Relaxed structures: Cd0.25Mg0.75Se/MgS0.4375Te0.5625 on Cd0.6875Mg0.3125Se(001)

Each layer is strained to the substrate's lattice, and an alloy is one quasirandom cell.

Bulk Cd0.25Mg0.75Se, strained in its (001) plane (4 Cd, 12 Mg and 16 Se atoms), relaxed in r2SCAN+rVV10:
32
Lattice="8.5687 0 0 0 8.5687 0 0 0 11.7064" pbc="T T T"
Mg 4.324 4.29 0.71
Mg 8.558 4.286 0.709
Mg 4.308 8.561 0.705
Cd 8.526 8.551 0.73
Se 2.153 4.279 2.098
Se 6.439 4.288 2.196
Se 2.187 8.566 2.151
Se 6.36 8.566 2.26
Cd 2.143 2.154 3.685
Mg 6.421 2.162 3.662
Cd 2.145 6.406 3.685
Mg 6.423 6.41 3.662
Se 4.336 2.148 5.182
Se 8.514 2.145 5.174
Se 4.34 6.419 5.175
Se 8.514 6.422 5.166
Mg 4.288 4.285 6.606
Mg 8.566 4.285 6.609
Mg 4.288 8.567 6.599
Mg 8.566 8.566 6.6
Se 2.146 4.346 8.016
Se 6.423 4.293 8.048
Se 2.143 8.527 8.014
Se 6.426 8.561 8.05
Mg 6.423 2.146 9.453
Cd 2.159 2.152 9.516
Mg 2.143 6.441 9.517
Mg 6.407 6.427 9.495
Se 8.552 6.375 10.916
Se 4.36 2.141 10.998
Se 8.506 2.181 10.955
Se 4.286 6.427 10.963

Bulk MgS0.4375Te0.5625, strained in its (001) plane (16 Mg, 7 S and 9 Te atoms), relaxed in r2SCAN+rVV10:
32
Lattice="8.5687 0 0 0 8.5687 0 0 0 12.1862" pbc="T T T"
Mg 0.069 4.283 0.382
Mg 0.216 0.002 0.544
Mg 4.229 4.109 0.564
Mg 4.111 0.224 0.756
Te 6.488 4.183 2.134
S 2.089 0.066 2.163
Te 6.507 0.062 2.156
Te 2.081 4.23 2.224
Mg 2.113 6.625 3.58
Mg 1.945 1.947 3.756
Mg 6.402 6.397 3.755
Mg 6.626 2.126 4.014
S 0.1 2.106 5.39
Te 4.199 2.13 5.37
Te 0.05 6.43 5.394
Te 4.192 6.451 5.392
Mg 0.174 0.174 6.909
Mg 0.197 4.079 6.884
Mg 4.106 0.018 7.125
Mg 4.068 4.283 7.093
S 2.066 0.065 8.491
Te 6.494 0.073 8.476
S 2.059 4.232 8.508
Te 6.485 4.214 8.492
Mg 1.947 6.447 9.716
Mg 2.125 2.139 9.895
Mg 6.626 6.452 10.072
Mg 6.453 2.113 10.291
S 4.184 2.105 11.345
S 0.123 2.102 11.374
S 0.121 6.463 11.373
Te 4.182 6.494 11.364

A superlattice of the two layers (7 Cd, 41 Mg, 9 S, 24 Se and 15 Te atoms), relaxed in r2SCAN:
96
Lattice="8.5687 0 0 0 8.5687 0 0 0 35.8585" pbc="T T T"
Cd 8.521 0.089 0.709
Mg 0.008 4.104 0.678
Mg 4.288 4.265 0.823
Mg 4.313 0.019 0.87
Se 2.144 0.025 2.215
Se 2.106 4.248 2.159
Se 6.472 4.245 2.199
Se 6.412 0.025 2.322
Mg 6.458 6.39 3.648
Mg 6.434 2.168 3.725
Cd 2.113 6.407 3.698
Cd 2.14 2.153 3.773
Se 4.355 6.414 5.132
Se 4.353 2.146 5.22
Se 8.505 2.145 5.236
Se 8.498 6.418 5.192
Mg 4.304 4.305 6.591
Mg 8.55 4.295 6.624
Mg 4.308 8.54 6.586
Mg 8.55 8.553 6.617
Se 2.154 4.348 7.979
Se 6.414 4.289 8.044
Se 2.153 8.507 7.992
Se 6.42 8.559 8.056
Mg 6.415 2.146 9.448
Cd 2.158 2.151 9.47
Mg 2.156 6.419 9.49
Mg 6.414 6.418 9.467
Se 8.505 2.207 10.923
Se 4.298 6.414 10.915
Se 8.557 6.355 10.867
Se 4.353 2.154 10.964
Mg 4.314 8.556 12.327
Mg 4.334 4.298 12.379
Mg 8.522 4.302 12.403
Cd 8.527 8.547 12.353
Se 2.151 4.302 13.722
Se 2.199 8.554 13.746
Se 6.419 4.304 13.901
Se 6.355 8.553 13.868
Mg 6.418 2.117 15.284
Cd 2.15 2.151 15.251
Cd 2.188 6.419 15.304
Mg 6.403 6.458 15.334
Se 8.532 2.098 16.74
Se 4.322 2.103 16.77
Se 8.54 6.479 16.761
Se 4.33 6.477 16.861
Mg 8.545 4.286 18.08
Mg 4.313 4.256 18.152
Mg 0.136 0.007 18.25
Mg 4.145 0.05 18.318
S 2.113 0.045 19.734
Te 6.456 0.043 19.845
Te 2.117 4.25 19.759
Te 6.459 4.226 19.853
Mg 2.137 6.612 21.162
Mg 1.98 1.967 21.306
Mg 6.426 6.421 21.471
Mg 6.603 2.128 21.636
S 0.122 2.118 22.938
Te 4.181 2.128 22.971
Te 0.109 6.44 23.008
Te 4.175 6.439 23.013
Mg 0.214 4.073 24.446
Mg 0.197 0.203 24.468
Mg 4.092 0.016 24.706
Mg 4.088 4.267 24.69
Te 6.5 0.069 26.016
S 2.06 0.069 26.054
S 2.063 4.218 26.064
Te 6.505 4.216 26.051
Mg 1.933 6.436 27.224
Mg 2.118 2.134 27.433
Mg 6.616 6.456 27.624
Mg 6.443 2.105 27.823
S 4.168 2.098 28.847
S 0.121 2.104 28.888
S 0.128 6.469 28.89
Te 4.154 6.49 28.87
Mg 0.097 4.284 30.062
Mg 0.219 0.011 30.228
Mg 4.204 4.098 30.23
Mg 4.059 0.22 30.425
Te 6.482 4.206 31.733
Te 6.481 0.077 31.755
S 2.07 0.089 31.873
Te 2.086 4.223 31.923
Mg 2.151 6.629 33.248
Mg 6.396 6.419 33.329
Mg 1.929 1.964 33.493
Mg 6.632 2.146 33.567
Te 4.269 2.117 34.985
S 0.015 2.157 35.033
Te 0.014 6.387 34.968
Te 4.253 6.453 35.018
